Relaxed structures from a DFT study of In on Ti's site in TiSi2 (Fddd)

They can include metastable forms and reference structures, such as a clean host or a free molecule. Learned potentials proposed many of the starting structures, and made any amorphous part.

A periodic cell (InSi64Ti31), relaxed in PBEsol:
96
Lattice="0 8.1787 -8.4994 0 -8.1787 -8.4994 -9.5211 8.1787 0" pbc="T T T"
Si -1.191 -0.67 -14.876
Ti -1.191 2.047 -14.876
Si -3.587 3.385 -14.878
Si -5.936 4.819 -14.879
Ti -8.333 6.159 -14.879
Si -8.317 8.887 -14.878
Si -2.392 1.343 -12.774
Si -4.764 2.759 -12.764
Ti -7.148 4.089 -12.754
Ti -2.392 4.083 -12.763
Si -9.511 5.432 -12.754
Si -4.767 5.421 -12.752
Si -7.136 6.851 -12.752
Ti -9.512 8.189 -12.763
Si -7.139 9.513 -12.764
Si -9.512 10.929 -12.773
Si -2.377 -1.324 -12.743
Ti -4.757 -0.005 -12.745
Si -1.208 0.725 -10.664
Ti -3.573 2.037 -10.655
Si -1.175 3.367 -10.663
Ti -8.33 10.234 -10.655
Si -1.208 -4.811 -10.588
Ti -1.189 -2.043 -10.626
Si -3.563 -0.704 -10.622
Si -5.952 0.691 -10.626
Ti -8.33 2.037 -10.596
Si -5.952 3.368 -10.626
Si -8.332 4.794 -10.616
Si -3.572 4.794 -10.636
Ti -5.952 6.136 -10.626
Ti -1.194 6.135 -10.626
Si -8.332 7.478 -10.636
Si -3.572 7.477 -10.615
Si -5.952 8.904 -10.626
Si -8.341 12.975 -10.622
Si -2.437 2.871 -8.625
Si -9.467 9.399 -8.625
Si -2.392 -5.428 -8.478
Ti -4.757 -4.081 -8.507
Si -2.378 -2.761 -8.509
Si -4.758 -1.338 -8.505
Ti -7.146 -0.005 -8.508
Ti -2.361 0 -8.501
Si -9.512 1.342 -8.478
Si -4.772 1.36 -8.527
Si -7.139 2.759 -8.488
Ti -9.512 4.083 -8.489
Ti -4.755 4.088 -8.498
Ti -0.022 4.093 -8.501
Si -7.136 5.421 -8.5
Si -2.392 5.431 -8.498
Si -9.512 6.84 -8.498
Si -4.767 6.851 -8.5
Si -0.005 6.854 -8.509
Ti -7.148 8.183 -8.498
Ti -2.391 8.189 -8.489
Si -4.764 9.512 -8.488
Si -7.132 10.911 -8.526
Si -7.146 13.609 -8.505
Si -1.191 -3.416 -6.376
Ti -3.57 -2.066 -6.38
Si -1.192 -0.896 -6.376
Si -5.967 -0.726 -6.379
Si -3.704 0.605 -6.42
Ti -5.93 2.047 -6.376
In -1.191 2.046 -6.375
Si -8.317 3.385 -6.374
Si -5.967 4.819 -6.373
Si -1.191 4.989 -6.376
Ti -8.333 6.113 -6.373
Ti -3.57 6.159 -6.373
Si -5.936 7.453 -6.374
Si -3.587 8.887 -6.374
Ti -5.973 10.226 -6.376
Si -8.199 11.667 -6.42
Si -3.703 3.489 -6.333
Si -8.199 8.784 -6.333
Si -2.392 -1.339 -4.255
Ti -4.756 0.005 -4.255
Ti -0.022 0 -4.251
Ti -2.36 4.094 -4.251
Si -0.005 -2.761 -4.243
Si -4.771 2.733 -4.226
Ti -7.146 4.098 -4.245
Si -4.757 5.43 -4.248
Si -7.146 6.842 -4.248
Si -7.132 9.539 -4.226
Si -2.438 1.219 -4.127
Si -9.464 11.053 -4.127
Si -1.175 0.725 -2.089
Ti -3.573 2.055 -2.097
Si -5.952 3.402 -2.127
Si -3.563 4.796 -2.131
Ti -5.952 6.136 -2.127
Si -8.341 7.475 -2.131
